Relaxed structures: Pnma Ca2Sn(001) on Pcca BiGaO3(001)

2 cells of Ca2Sn(001) on 3 of BiGaO3(001), with [010] along [010]; the film is strained by +2.7% and +2.0% in the plane and −1.6% along its normal. The learned potential PET-MAD placed the film on the substrate, for up to three pairs of terminations. DFT then relaxed up to 6 Å on each side of the interface, with the rest of the substrate held and the rest of the film rigid, and the same atoms of each slab alone.

The interface (24 Bi, 40 Ca, 24 Ga, 72 O and 20 Sn atoms), relaxed in r2SCAN+rVV10:
180
Lattice="5.1431 0 0 0 16.2401 0 0 0 56" pbc="T T F"
O 3.397 3.028 6.945
O 3.397 8.441 6.945
O 3.397 13.855 6.945
Bi 4.869 4.145 7.955
Bi 4.869 9.559 7.955
Bi 4.869 14.972 7.955
Ga 2.709 2.04 8.286
Ga 2.709 7.453 8.286
Ga 2.709 12.867 8.286
O 0.915 2.176 8.602
O 0.915 7.589 8.602
O 0.915 13.003 8.602
O 3.631 0.543 8.874
O 3.631 5.956 8.874
O 3.631 11.369 8.874
O 3.619 3.261 9.571
O 3.619 8.675 9.571
O 3.619 14.088 9.571
O 0.881 4.848 10.066
O 0.881 10.261 10.066
O 0.881 15.674 10.066
Bi 5.062 1.34 10.373
Bi 5.062 6.753 10.373
Bi 5.062 12.167 10.373
Ga 2.452 4.161 10.715
Ga 2.452 9.574 10.715
Ga 2.452 14.988 10.715
O 1.88 2.678 11.729
O 1.88 8.091 11.729
O 1.88 13.505 11.729
O 3.313 5.403 11.789
O 3.313 10.816 11.789
O 3.313 16.23 11.789
Ga 2.572 1.353 12.841
Ga 2.572 6.767 12.841
Ga 2.572 12.18 12.841
Bi 0 4.06 13.107
Bi 0 9.473 13.107
Bi 0 14.887 13.107
O 1.187 0.512 13.728
O 3.956 2.194 13.728
O 1.187 5.926 13.728
O 3.956 7.608 13.728
O 1.187 11.339 13.728
O 3.956 13.021 13.728
O 1.187 3.219 14.735
O 3.956 4.901 14.735
O 1.187 8.632 14.735
O 3.956 10.315 14.735
O 1.187 14.046 14.735
O 3.956 15.728 14.735
Bi 0 1.353 15.357
Bi 0 6.767 15.357
Bi 0 12.18 15.357
Ga 2.572 4.06 15.622
Ga 2.572 9.473 15.622
Ga 2.572 14.887 15.622
O 1.854 0 16.701
O 3.289 2.707 16.701
O 1.854 5.413 16.701
O 3.289 8.12 16.701
O 1.854 10.827 16.701
O 3.289 13.533 16.701
Ga 2.572 1.353 17.78
Ga 2.572 6.767 17.78
Ga 2.572 12.18 17.78
Bi 0 4.06 18.046
Bi 0 9.473 18.046
Bi 0 14.887 18.046
O 3.956 0.512 18.667
O 1.187 2.194 18.667
O 3.956 5.926 18.667
O 1.187 7.608 18.667
O 3.956 11.339 18.667
O 1.187 13.021 18.667
O 3.956 3.219 19.674
O 1.187 4.901 19.674
O 3.956 8.632 19.674
O 1.187 10.315 19.674
O 3.956 14.046 19.674
O 1.187 15.728 19.674
Bi 0 1.353 20.296
Bi 0 6.767 20.296
Bi 0 12.18 20.296
Ga 2.572 4.06 20.561
Ga 2.572 9.473 20.561
Ga 2.572 14.887 20.561
O 1.735 2.706 21.514
O 3.268 0.009 21.64
O 1.825 8.071 21.587
O 3.195 5.364 21.732
O 3.294 10.808 21.651
O 1.915 13.568 21.752
Ga 2.572 1.447 22.621
Bi 0.124 4.111 22.768
Ga 2.614 6.879 22.823
Ga 2.722 12.209 22.756
O 4.199 2.243 23.102
Bi 0.26 9.406 23.105
Bi 0.051 14.81 23.175
O 4.36 7.358 23.268
O 1.282 0.491 23.575
O 4.183 12.827 23.709
O 1.479 11.301 23.784
O 1.661 5.665 23.974
O 1.614 3.04 24.133
O 1.791 8.364 24.19
O 1.422 14.064 24.691
O 4.296 4.582 24.803
Bi 0.216 1.642 25.018
O 4.223 15.685 25.017
O 4.484 9.743 25.145
Ga 2.461 4.388 25.157
Bi 5.111 6.611 25.272
Bi 0.438 12.121 25.426
Ga 2.783 9.08 25.59
Ga 2.582 15.134 25.725
O 1.743 0.54 26.285
O 1.808 10.425 26.45
O 1.847 3.848 26.795
Ca 0.267 8.976 27.259
Ca 0.081 15.671 27.35
Sn 2.815 7.006 27.467
Ca 2.494 2.015 27.837
Sn 2.683 13.987 28.123
Ca 0.473 4.807 28.272
Ca 2.688 10.881 28.399
Ca 0.128 13.204 29.722
Sn 5.105 1.918 29.81
Sn 0.127 10.156 30.11
Ca 2.778 7.804 30.672
Ca 2.706 15.971 30.736
Ca 2.793 3.761 31.793
Ca 2.728 11.821 32.03
Sn 0.163 5.971 32.629
Sn 0.163 14.091 32.629
Ca 0.165 1.096 32.946
Ca 0.165 9.216 32.946
Ca 2.735 6.703 34.295
Ca 2.735 14.823 34.295
Sn 2.736 1.832 34.615
Sn 2.736 9.952 34.615
Ca 0.164 4.073 35.323
Ca 0.164 12.193 35.323
Ca 0.167 0.01 36.605
Ca 0.167 8.13 36.605
Sn 2.738 5.891 37.316
Sn 2.738 14.011 37.316
Ca 2.737 2.646 37.635
Ca 2.737 10.766 37.635
Ca 0.167 5.159 38.987
Ca 0.167 13.279 38.987
Sn 0.166 1.908 39.303
Sn 0.166 10.028 39.303
Ca 2.738 7.789 40.016
Ca 2.738 15.909 40.016
Ca 2.733 3.732 41.296
Ca 2.733 11.851 41.296
Sn 0.163 5.971 42.007
Sn 0.163 14.091 42.007
Ca 0.165 1.096 42.325
Ca 0.165 9.216 42.325
Ca 2.735 6.703 43.673
Ca 2.735 14.823 43.673
Sn 2.736 1.832 43.993
Sn 2.736 9.952 43.993
Ca 0.168 4.036 44.72
Ca 0.168 12.156 44.72
Ca 0.168 0.011 45.95
Ca 0.168 8.131 45.95
Sn 2.733 5.924 46.758
Sn 2.733 14.043 46.758
Ca 2.737 2.777 46.993
Ca 2.737 10.897 46.993
Sn 0.162 1.842 48.54
Ca 0.162 4.997 48.465
Sn 0.162 9.962 48.54
Ca 0.162 13.117 48.465
Ca 2.736 0.083 49.054
Ca 2.736 8.203 49.054

The strained slab of Pnma Ca2Sn(001) alone (40 Ca and 20 Sn atoms), relaxed in r2SCAN+rVV10:
60
Lattice="5.1431 0 0 0 16.2401 0 0 0 34.56" pbc="T T F"
Ca 0.186 7.703 6.514
Ca 0.186 15.822 6.518
Sn 2.758 5.964 7.038
Sn 2.758 14.081 7.042
Ca 2.756 2.788 7.142
Ca 2.756 10.904 7.144
Ca 0.186 5.029 8.601
Ca 0.186 13.145 8.601
Sn 0.184 1.857 8.819
Sn 0.185 9.973 8.819
Ca 2.759 7.787 9.634
Ca 2.759 15.906 9.634
Ca 2.76 3.765 10.896
Ca 2.76 11.886 10.896
Sn 0.186 5.963 11.598
Sn 0.186 14.083 11.598
Ca 0.188 1.088 11.916
Ca 0.188 9.208 11.916
Ca 2.758 6.695 13.264
Ca 2.758 14.815 13.264
Sn 2.759 1.824 13.585
Sn 2.759 9.944 13.585
Ca 0.187 4.065 14.293
Ca 0.187 12.185 14.293
Ca 0.191 0.002 15.574
Ca 0.191 8.122 15.574
Sn 2.761 5.883 16.285
Sn 2.761 14.003 16.285
Ca 2.76 2.638 16.605
Ca 2.76 10.758 16.605
Ca 0.19 5.151 17.956
Ca 0.19 13.271 17.956
Sn 0.189 1.9 18.272
Sn 0.189 10.02 18.272
Ca 2.761 7.781 18.985
Ca 2.761 15.901 18.985
Ca 2.756 3.724 20.265
Ca 2.756 11.844 20.265
Sn 0.186 5.963 20.977
Sn 0.186 14.083 20.977
Ca 0.188 1.088 21.294
Ca 0.188 9.208 21.294
Ca 2.758 6.695 22.643
Ca 2.758 14.815 22.643
Sn 2.759 1.824 22.963
Sn 2.759 9.944 22.963
Ca 0.191 4.028 23.69
Ca 0.191 12.148 23.69
Ca 0.191 0.003 24.919
Ca 0.191 8.123 24.919
Sn 2.756 5.915 25.727
Sn 2.756 14.036 25.727
Ca 2.76 2.769 25.962
Ca 2.76 10.889 25.962
Ca 0.185 4.989 27.435
Ca 0.185 13.109 27.435
Sn 0.186 1.834 27.509
Sn 0.186 9.954 27.509
Ca 2.759 0.075 28.024
Ca 2.759 8.195 28.024
